Relaxed structures from a DFT study of 2,4-dimethyl-1,3-pentadiene adsorbed on hydroxylated α-Al2O3(0001), with 15.3 bridging OH per nm²

They can include metastable forms and reference structures, such as a clean host or a free molecule. Learned potentials proposed many of the starting structures, and made any amorphous part.

The free adsorbate (C7H12), relaxed in r2SCAN+rVV10:
19
C7H12
C -1.772 -1.006 0.664
C -1.383 0.151 0.116
C -2.261 1.37 0.164
C -0.123 0.328 -0.608
C 1.094 -0.15 -0.302
C 2.27 0.145 -1.181
C 1.409 -0.969 0.91
H -2.718 -1.085 1.186
H -1.175 -1.904 0.581
H -1.755 2.195 0.672
H -3.202 1.169 0.675
H -2.486 1.72 -0.848
H -0.189 0.977 -1.48
H 1.991 0.727 -2.059
H 2.74 -0.785 -1.52
H 3.041 0.693 -0.63
H 1.528 -2.026 0.649
H 2.361 -0.649 1.342
H 0.63 -0.901 1.668

A slab (Al49C7H33O84), relaxed in r2SCAN+rVV10 with the first 35 atoms held:
173
Lattice="12.5758 0 0 -6.2879 10.891 0 0 0 28" pbc="T T F"
Al 0.001 0 5
Al 8.085 1.556 5
Al 3.594 3.112 5
Al -0.897 4.668 5
Al 7.187 6.224 5
Al 2.696 7.78 5
Al -1.796 9.335 5
O 11.002 0.59 5.137
O 1.299 1.069 5.137
O 3.871 1.453 5.137
O 6.511 2.146 5.137
O 9.383 2.625 5.137
O -0.621 3.009 5.137
O 2.019 3.702 5.137
O 4.892 4.181 5.137
O 7.464 4.565 5.137
O -2.472 5.258 5.137
O 0.401 5.737 5.137
O 2.972 6.121 5.137
O 5.612 6.814 5.137
O -4.091 7.293 5.137
O -1.519 7.677 5.137
O 1.121 8.369 5.137
O 3.994 8.848 5.137
O 6.565 9.233 5.137
O -3.37 9.925 5.137
O -0.498 10.404 5.137
O 2.074 10.789 5.137
Al 5.391 1.038 6.002
Al 0.899 2.594 6.002
Al 8.984 4.149 6.002
Al 4.492 5.705 6.002
Al 0.001 7.261 6.002
Al -4.49 8.817 6.002
Al 3.594 10.373 6.002
Al 2.696 0.519 6.28
Al 10.78 2.075 6.281
Al 6.289 3.631 6.281
Al 1.797 5.187 6.281
Al -2.694 6.743 6.28
Al 5.391 8.299 6.281
Al 0.899 9.854 6.281
O 4.277 0.067 7.278
O 6.79 0.56 7.278
O 9.598 0.933 7.28
O -0.217 1.622 7.281
O 2.297 2.115 7.278
O 5.107 2.49 7.279
O 7.869 3.177 7.282
O 10.382 3.671 7.279
O 0.615 4.045 7.28
O 3.377 4.733 7.282
O 5.891 5.227 7.279
O 8.7 5.6 7.279
O -1.114 6.288 7.281
O 1.399 6.783 7.279
O 4.208 7.157 7.28
O 6.97 7.844 7.28
O -3.092 8.337 7.275
O -0.283 8.712 7.279
O 2.478 9.401 7.282
O 4.992 9.895 7.279
O -4.776 10.268 7.277
Al 7.189 6.223 8.15
Al -1.796 9.335 8.147
Al 8.086 1.555 8.152
Al 3.595 3.11 8.153
Al -0.897 4.667 8.152
Al 2.696 7.778 8.152
Al -6.286 10.89 8.153
Al 5.388 1.038 8.611
Al 0.897 2.594 8.612
Al 8.982 4.151 8.613
Al 4.489 5.705 8.612
Al -0.003 7.262 8.611
Al -4.493 8.818 8.61
Al 3.592 10.375 8.613
O 8.361 0.121 9.466
O 11.186 0.477 9.473
O 1.111 0.963 9.464
O 3.869 1.678 9.462
O 6.695 2.033 9.47
O 9.198 2.521 9.469
O -0.622 3.233 9.465
O 2.203 3.59 9.469
O 4.706 4.077 9.469
O 7.462 4.788 9.465
O -2.289 5.145 9.472
O 0.215 5.633 9.468
O 2.972 6.345 9.466
O 5.795 6.701 9.469
O 8.298 7.187 9.464
O -1.522 7.899 9.462
O 1.305 8.256 9.472
O 3.807 8.745 9.468
O 6.563 9.454 9.462
O -3.184 9.817 9.454
O -0.681 10.299 9.461
Al 2.695 0.516 10.384
Al 10.783 2.073 10.387
Al 6.289 3.629 10.387
Al 1.8 5.185 10.386
Al -2.694 6.743 10.394
Al 5.391 8.298 10.384
Al 0.899 9.853 10.388
Al 12.56 0.02 10.729
Al 8.064 1.576 10.724
Al 3.57 3.127 10.726
Al -0.918 4.689 10.723
Al 7.165 6.242 10.718
Al 2.673 7.8 10.724
Al -1.819 9.357 10.712
O 6.941 0.442 11.615
H 4.823 0.604 11.64
O 9.605 1.101 11.572
O -0.42 1.543 11.632
O 2.44 1.998 11.602
O 5.114 2.654 11.569
O 7.663 3.098 11.631
O -2.038 3.556 11.619
O 0.624 4.213 11.57
O 3.173 4.652 11.631
O 6.042 5.112 11.614
O 8.703 5.769 11.574
O -1.317 6.212 11.628
O 1.557 6.664 11.621
H -0.576 6.841 11.633
O 4.217 7.326 11.572
O 6.773 7.769 11.623
O -2.956 8.231 11.587
H 7.525 8.388 11.606
O -0.281 8.878 11.563
O 2.273 9.321 11.632
O 5.148 9.777 11.617
O -4.761 10.433 11.558
O -2.215 10.878 11.614
H 0.34 2.149 11.65
H 8.415 3.713 11.654
H 3.929 5.263 11.65
H 3.026 9.936 11.652
H 7.347 0.146 12.433
H 2.788 1.692 12.443
H -1.621 3.253 12.429
H 6.45 4.819 12.432
H 1.984 6.363 12.427
H 5.561 9.489 12.435
H 9.769 1.37 12.475
H 5.278 2.915 12.475
H 0.796 4.475 12.473
H 8.86 6.062 12.471
H 4.373 7.608 12.473
H -2.618 8.05 12.469
H -0.143 9.142 12.473
H -4.538 10.623 12.473
H -0.127 7.14 13.89
H 7.499 8.305 13.921
H -2.295 5.988 14.047
H 3.32 0.866 14.617
H -3.766 6.8 14.631
C 2.445 0.23 14.68
H 1.475 0.713 14.718
C -2.376 9.216 14.712
C -3.721 9.78 14.728
H -1.609 9.987 14.665
C -2.701 6.674 14.799
C -0.43 7.707 14.777
C -1.912 7.949 14.762
H 0.142 8.636 14.812
C -4.958 8.932 14.81
H 6.736 9.569 14.891
H -0.151 7.104 15.647
H 7.64 8.276 15.683
H -2.57 6.181 15.768

A slab (Al49C7H33O84), relaxed in r2SCAN+rVV10 with the first 35 atoms held:
173
Lattice="12.5758 0 0 -6.2879 10.891 0 0 0 28" pbc="T T F"
Al 0.001 0 5
Al 8.085 1.556 5
Al 3.594 3.112 5
Al -0.897 4.668 5
Al 7.187 6.224 5
Al 2.696 7.78 5
Al -1.796 9.335 5
O 11.002 0.59 5.137
O 1.299 1.069 5.137
O 3.871 1.453 5.137
O 6.511 2.146 5.137
O 9.383 2.625 5.137
O -0.621 3.009 5.137
O 2.019 3.702 5.137
O 4.892 4.181 5.137
O 7.464 4.565 5.137
O -2.472 5.258 5.137
O 0.401 5.737 5.137
O 2.972 6.121 5.137
O 5.612 6.814 5.137
O -4.091 7.293 5.137
O -1.519 7.677 5.137
O 1.121 8.369 5.137
O 3.994 8.848 5.137
O 6.565 9.233 5.137
O -3.37 9.925 5.137
O -0.498 10.404 5.137
O 2.074 10.789 5.137
Al 5.391 1.038 6.002
Al 0.899 2.594 6.002
Al 8.984 4.149 6.002
Al 4.492 5.705 6.002
Al 0.001 7.261 6.002
Al -4.49 8.817 6.002
Al 3.594 10.373 6.002
Al 2.696 0.519 6.281
Al 10.78 2.075 6.281
Al 6.289 3.631 6.281
Al 1.797 5.187 6.281
Al -2.694 6.742 6.281
Al 5.39 8.299 6.281
Al 0.899 9.854 6.281
O 4.275 0.066 7.282
O 6.789 0.559 7.279
O 9.598 0.932 7.279
O -0.216 1.621 7.281
O 2.297 2.115 7.279
O 5.106 2.489 7.279
O 7.868 3.177 7.279
O 10.382 3.67 7.276
O 0.615 4.045 7.279
O 3.377 4.734 7.282
O 5.889 5.228 7.278
O 8.699 5.601 7.277
O -1.112 6.29 7.279
O 1.4 6.783 7.279
O 4.208 7.157 7.28
O 6.969 7.845 7.281
O -3.092 8.338 7.279
O -0.283 8.713 7.28
O 2.479 9.401 7.281
O 4.992 9.894 7.279
O -4.775 10.268 7.279
Al -0.899 4.667 8.149
Al 0.001 0 8.152
Al 8.086 1.556 8.151
Al 3.594 3.111 8.151
Al 7.188 6.221 8.15
Al 2.697 7.779 8.152
Al -1.795 9.333 8.152
Al 5.387 1.038 8.611
Al 0.895 2.596 8.612
Al 8.981 4.151 8.612
Al 4.489 5.707 8.612
Al -0.002 7.261 8.611
Al -4.494 8.818 8.611
Al 3.591 10.375 8.612
O 8.36 0.12 9.466
O 11.184 0.479 9.469
O 1.113 0.966 9.467
O 3.869 1.677 9.465
O 6.692 2.032 9.469
O 9.193 2.518 9.46
O -0.624 3.233 9.462
O 2.204 3.59 9.469
O 4.705 4.078 9.468
O 7.456 4.787 9.455
O -2.283 5.152 9.456
O 0.216 5.633 9.468
O 2.971 6.345 9.467
O 5.794 6.702 9.473
O 8.296 7.187 9.464
O -1.519 7.9 9.464
O 1.305 8.257 9.47
O 3.807 8.745 9.468
O 6.564 9.458 9.466
O -3.187 9.814 9.469
O -0.684 10.3 9.468
Al 2.696 0.518 10.387
Al 10.777 2.076 10.392
Al 6.29 3.63 10.383
Al 1.799 5.185 10.388
Al -2.695 6.742 10.385
Al 5.391 8.3 10.387
Al 0.899 9.852 10.387
Al 12.553 0.027 10.723
Al 8.062 1.574 10.722
Al 3.572 3.132 10.722
Al -0.918 4.686 10.718
Al 7.166 6.243 10.722
Al 2.673 7.8 10.723
Al -1.818 9.355 10.723
O 8.711 5.771 11.539
O 6.939 0.441 11.614
O 9.6 1.107 11.577
O -0.429 1.544 11.629
O 2.452 1.999 11.617
O 5.114 2.658 11.571
O 7.664 3.098 11.626
O 10.508 3.569 11.571
H 8.426 3.703 11.626
O 0.622 4.207 11.564
O 3.172 4.653 11.632
O 6.05 5.11 11.62
O -1.317 6.209 11.633
O 1.55 6.666 11.615
H -0.564 6.826 11.645
O 4.215 7.325 11.575
O 6.768 7.77 11.628
O -2.947 8.225 11.598
H 7.527 8.379 11.641
O -0.277 8.877 11.571
O 2.273 9.321 11.631
O 5.142 9.78 11.611
O -4.771 10.44 11.575
O -2.218 10.876 11.631
H 4.824 0.599 11.651
H 0.31 2.174 11.658
H 3.924 5.269 11.656
H 3.025 9.938 11.652
H 7.349 0.152 12.433
H 2.868 1.707 12.431
H 6.474 4.812 12.43
H 1.951 6.373 12.436
H -2.58 7.919 12.43
H 5.545 9.499 12.435
H 9.768 1.393 12.476
H 5.275 2.939 12.471
H -1.839 3.325 12.472
H 0.792 4.439 12.476
H 8.896 5.826 12.479
H 4.364 7.611 12.476
H -0.116 9.15 12.474
H -4.615 10.735 12.472
H -1.07 5.354 13.872
H 6.763 6.918 13.888
H -3.635 8.002 14.319
H -2.196 6.985 14.505
H 9.164 2.091 14.685
H 11.019 2.082 14.731
C 10.095 2.648 14.715
H 7.969 3.981 14.682
C 10.093 3.995 14.745
C 8.804 4.677 14.736
H -0.348 4.035 14.818
C -1.179 4.74 14.772
C 8.461 5.982 14.799
C 7.01 6.362 14.802
H 6.355 5.493 14.872
C -3.199 7.17 14.879
H -1.113 5.401 15.639
H 6.792 7.026 15.646
H -3.114 7.512 15.917

A slab (Al49C7H33O84), relaxed in r2SCAN+rVV10 with the first 35 atoms held:
173
Lattice="12.5758 0 0 -6.2879 10.891 0 0 0 28" pbc="T T F"
Al 0.001 0 5
Al 8.085 1.556 5
Al 3.594 3.112 5
Al -0.897 4.668 5
Al 7.187 6.224 5
Al 2.696 7.78 5
Al -1.796 9.335 5
O 11.002 0.59 5.137
O 1.299 1.069 5.137
O 3.871 1.453 5.137
O 6.511 2.146 5.137
O 9.383 2.625 5.137
O -0.621 3.009 5.137
O 2.019 3.702 5.137
O 4.892 4.181 5.137
O 7.464 4.565 5.137
O -2.472 5.258 5.137
O 0.401 5.737 5.137
O 2.972 6.121 5.137
O 5.612 6.814 5.137
O -4.091 7.293 5.137
O -1.519 7.677 5.137
O 1.121 8.369 5.137
O 3.994 8.848 5.137
O 6.565 9.233 5.137
O -3.37 9.925 5.137
O -0.498 10.404 5.137
O 2.074 10.789 5.137
Al 5.391 1.038 6.002
Al 0.899 2.594 6.002
Al 8.984 4.149 6.002
Al 4.492 5.705 6.002
Al 0.001 7.261 6.002
Al -4.49 8.817 6.002
Al 3.594 10.373 6.002
Al 2.696 0.519 6.281
Al 10.78 2.075 6.281
Al 6.289 3.631 6.281
Al 1.797 5.187 6.281
Al -2.694 6.742 6.281
Al 5.39 8.299 6.281
Al 0.899 9.854 6.28
O 4.274 0.066 7.281
O 6.787 0.56 7.276
O 9.598 0.933 7.278
O -0.215 1.622 7.28
O 2.298 2.115 7.278
O 5.106 2.49 7.278
O 7.869 3.177 7.281
O 10.382 3.67 7.28
O 0.615 4.045 7.28
O 3.377 4.734 7.28
O 5.891 5.227 7.278
O 8.7 5.601 7.279
O -1.114 6.288 7.282
O 1.399 6.782 7.278
O 4.208 7.156 7.28
O 6.971 7.845 7.281
O -3.092 8.339 7.28
O -0.284 8.712 7.279
O 2.479 9.4 7.278
O 4.993 9.894 7.277
O -4.774 10.268 7.28
Al 0 -0.001 8.149
Al 3.595 3.111 8.149
Al 2.695 7.779 8.149
Al 8.085 1.553 8.152
Al -0.897 4.666 8.154
Al 7.189 6.222 8.151
Al -1.794 9.334 8.152
Al 5.388 1.038 8.611
Al 0.895 2.594 8.612
Al 8.981 4.147 8.613
Al 4.489 5.708 8.61
Al -0.002 7.261 8.611
Al -4.493 8.818 8.612
Al 3.59 10.376 8.612
O 8.351 0.117 9.451
O 11.193 0.478 9.461
O 1.116 0.966 9.467
O 3.87 1.677 9.465
O 6.693 2.037 9.466
O 9.194 2.517 9.468
O -0.623 3.232 9.466
O 2.203 3.59 9.468
O 4.705 4.079 9.464
O 7.463 4.79 9.465
O -2.289 5.145 9.47
O 0.213 5.632 9.469
O 2.971 6.344 9.464
O 5.797 6.702 9.469
O 8.299 7.189 9.468
O -1.521 7.899 9.465
O 1.305 8.255 9.465
O 3.808 8.745 9.465
O 6.566 9.456 9.465
O -3.187 9.812 9.473
O -0.688 10.297 9.464
Al 2.698 0.518 10.386
Al 10.778 2.073 10.393
Al 6.289 3.63 10.382
Al 1.796 5.185 10.386
Al -2.693 6.74 10.387
Al 5.391 8.299 10.384
Al 0.901 9.853 10.385
Al 12.557 0.023 10.718
Al 8.063 1.569 10.727
Al 3.57 3.134 10.718
Al -0.921 4.685 10.728
Al 7.164 6.247 10.722
Al 2.672 7.798 10.719
Al -1.814 9.354 10.724
O 9.611 1.102 11.531
O 6.927 0.445 11.589
H 4.838 0.598 11.629
O -0.422 1.54 11.633
O 2.449 2 11.611
O 5.11 2.664 11.57
O 7.661 3.098 11.63
O -2.055 3.559 11.603
H 8.425 3.701 11.64
O 0.623 4.209 11.569
O 3.172 4.654 11.629
O 6.042 5.112 11.613
H 3.924 5.269 11.647
O 8.704 5.772 11.572
O -1.319 6.21 11.632
O 1.55 6.665 11.613
H -0.565 6.824 11.649
O 4.215 7.324 11.567
O 6.762 7.768 11.63
O -2.934 8.223 11.621
O -0.271 8.877 11.565
O 2.269 9.315 11.623
O 5.141 9.784 11.611
H 3.021 9.93 11.643
O -4.767 10.436 11.572
O -2.211 10.881 11.633
H 0.326 2.161 11.656
H 7.515 8.383 11.654
H 2.852 1.716 12.435
H -1.718 3.249 12.445
H 6.454 4.824 12.431
H 1.956 6.373 12.433
H -2.516 7.92 12.431
H 5.545 9.495 12.433
H 7.229 0.186 12.467
H 9.83 1.043 12.462
H 5.259 2.966 12.465
H 0.787 4.47 12.475
H 8.868 6.045 12.474
H 4.386 7.584 12.471
H -0.071 9.129 12.467
H -4.614 10.716 12.474
H 8.325 2.539 13.907
H 4.868 1.322 13.994
H -1.62 9.848 13.979
H 6.36 2.174 14.411
H 3.86 9.838 14.495
C 10.063 0.022 14.599
H 10.979 0.601 14.588
C 8.858 0.611 14.712
C 5.697 1.368 14.707
H 1.647 9.584 14.731
C 1.389 10.641 14.731
C 6.355 0.024 14.755
C 8.773 2.108 14.809
H -0.442 8.81 14.831
C -0.923 9.789 14.824
H 9.772 2.531 14.922
H 5.259 1.612 15.682
H 8.172 2.421 15.666
H -1.533 9.874 15.73

A slab (Al49C7H33O84), relaxed in r2SCAN+rVV10 with the first 35 atoms held:
173
Lattice="12.5758 0 0 -6.2879 10.891 0 0 0 28" pbc="T T F"
Al 0.001 0 5
Al 8.085 1.556 5
Al 3.594 3.112 5
Al -0.897 4.668 5
Al 7.187 6.224 5
Al 2.696 7.78 5
Al -1.796 9.335 5
O 11.002 0.59 5.137
O 1.299 1.069 5.137
O 3.871 1.453 5.137
O 6.511 2.146 5.137
O 9.383 2.625 5.137
O -0.621 3.009 5.137
O 2.019 3.702 5.137
O 4.892 4.181 5.137
O 7.464 4.565 5.137
O -2.472 5.258 5.137
O 0.401 5.737 5.137
O 2.972 6.121 5.137
O 5.612 6.814 5.137
O -4.091 7.293 5.137
O -1.519 7.677 5.137
O 1.121 8.369 5.137
O 3.994 8.848 5.137
O 6.565 9.233 5.137
O -3.37 9.925 5.137
O -0.498 10.404 5.137
O 2.074 10.789 5.137
Al 5.391 1.038 6.002
Al 0.899 2.594 6.002
Al 8.984 4.149 6.002
Al 4.492 5.705 6.002
Al 0.001 7.261 6.002
Al -4.49 8.817 6.002
Al 3.594 10.373 6.002
Al 2.696 0.519 6.281
Al 10.78 2.075 6.281
Al 6.289 3.631 6.281
Al 1.797 5.187 6.281
Al -2.694 6.742 6.281
Al 5.391 8.299 6.281
Al 0.899 9.854 6.281
O 4.276 0.066 7.28
O 6.789 0.559 7.278
O 9.598 0.933 7.28
O -0.216 1.621 7.281
O 2.298 2.115 7.279
O 5.107 2.489 7.279
O 7.869 3.177 7.281
O 10.382 3.67 7.278
O 0.615 4.044 7.279
O 3.377 4.733 7.281
O 5.89 5.228 7.279
O 8.7 5.6 7.278
O -1.113 6.288 7.279
O 1.4 6.783 7.279
O 4.208 7.157 7.28
O 6.969 7.845 7.281
O -3.093 8.338 7.277
O -0.282 8.713 7.278
O 2.479 9.401 7.281
O 4.992 9.894 7.279
O -4.775 10.268 7.278
Al 8.086 1.555 8.151
Al 3.595 3.111 8.151
Al -0.897 4.667 8.151
Al 7.189 6.222 8.152
Al 2.696 7.778 8.151
Al -1.795 9.333 8.15
Al -6.286 10.89 8.151
Al 5.387 1.037 8.611
Al 0.896 2.595 8.611
Al 8.982 4.151 8.611
Al 4.49 5.707 8.611
Al -0.003 7.262 8.612
Al -4.493 8.817 8.611
Al 3.591 10.374 8.612
O 8.36 0.121 9.466
O 11.186 0.478 9.47
O 1.112 0.965 9.467
O 3.87 1.677 9.465
O 6.694 2.033 9.469
O 9.197 2.521 9.467
O -0.621 3.232 9.464
O 2.204 3.59 9.469
O 4.705 4.077 9.466
O 7.46 4.786 9.46
O -2.285 5.145 9.464
O 0.217 5.632 9.465
O 2.973 6.345 9.466
O 5.796 6.701 9.472
O 8.296 7.186 9.464
O -1.522 7.899 9.457
O 1.306 8.257 9.469
O 3.808 8.745 9.468
O 6.565 9.455 9.466
O -3.187 9.818 9.461
O -0.685 10.3 9.466
Al 2.697 0.517 10.385
Al 10.781 2.075 10.386
Al 6.288 3.63 10.382
Al 1.799 5.186 10.386
Al -2.693 6.741 10.395
Al 5.392 8.296 10.387
Al 0.897 9.852 10.39
Al 12.554 0.022 10.722
Al 8.063 1.575 10.723
Al 3.571 3.131 10.722
Al -0.918 4.69 10.721
Al 7.172 6.241 10.723
Al 2.673 7.8 10.722
Al -1.822 9.351 10.719
O 6.939 0.445 11.615
O 9.604 1.101 11.57
O -0.423 1.542 11.631
O 2.449 1.998 11.612
O 5.114 2.657 11.57
O 7.666 3.103 11.625
O -2.044 3.557 11.61
H 8.417 3.723 11.618
O 0.623 4.21 11.569
O 3.173 4.653 11.63
O 6.041 5.111 11.609
O 8.71 5.762 11.559
O -1.32 6.206 11.626
O 1.554 6.666 11.616
O 4.216 7.327 11.576
O 6.773 7.768 11.633
O -2.954 8.224 11.584
H 7.535 8.374 11.62
O -0.277 8.877 11.558
O 2.273 9.322 11.631
O 5.145 9.778 11.614
H 3.025 9.938 11.649
O -4.769 10.437 11.569
O -2.22 10.873 11.631
H 4.824 0.593 11.651
H 0.33 2.158 11.651
H 3.927 5.267 11.65
H -0.578 6.833 11.657
H 7.336 0.145 12.436
H 2.854 1.707 12.433
H -1.646 3.269 12.435
H 6.441 4.824 12.432
H 1.965 6.373 12.433
H 5.552 9.495 12.436
H 9.777 1.358 12.475
H 5.274 2.931 12.472
H 0.788 4.481 12.472
H 8.925 5.957 12.476
H 4.362 7.617 12.476
H -2.608 7.994 12.454
H -0.139 9.101 12.478
H -4.6 10.7 12.473
H 8.371 3.622 13.933
H 6.851 6.591 13.949
H -4.744 8.519 13.888
H -0.755 7.854 14.628
H -1.553 9.531 14.617
H -1.965 5.947 14.731
C -2.872 7.875 14.731
C -1.658 8.453 14.658
H -3.828 9.785 14.722
H 9.885 3.859 14.835
C 8.821 4.097 14.813
H 6.496 5.07 14.773
C 8.577 5.577 14.794
C 7.121 5.965 14.803
C -2.944 6.419 14.758
C -4.107 8.731 14.75
H -4.7 8.557 15.649
H 8.345 3.645 15.69
H 6.85 6.51 15.709

The free adsorbate (C7H12), relaxed in r2SCAN+rVV10:
19
C7H12
C -1 2.555 -0.078
C -0.879 1.217 -0.029
C -2.119 0.371 0.022
C 0.464 0.649 -0.025
C 0.925 -0.616 0.008
C 2.407 -0.853 0.009
C 0.137 -1.889 0.044
H -1.971 3.034 -0.082
H -0.129 3.197 -0.116
H -2.185 -0.297 -0.84
H -3.005 1.004 0.025
H -2.143 -0.25 0.92
H 1.233 1.418 -0.051
H 2.973 0.077 -0.016
H 2.703 -1.461 -0.853
H 2.708 -1.418 0.897
H 0.415 -2.519 -0.807
H 0.401 -2.462 0.939
H -0.937 -1.758 0.031
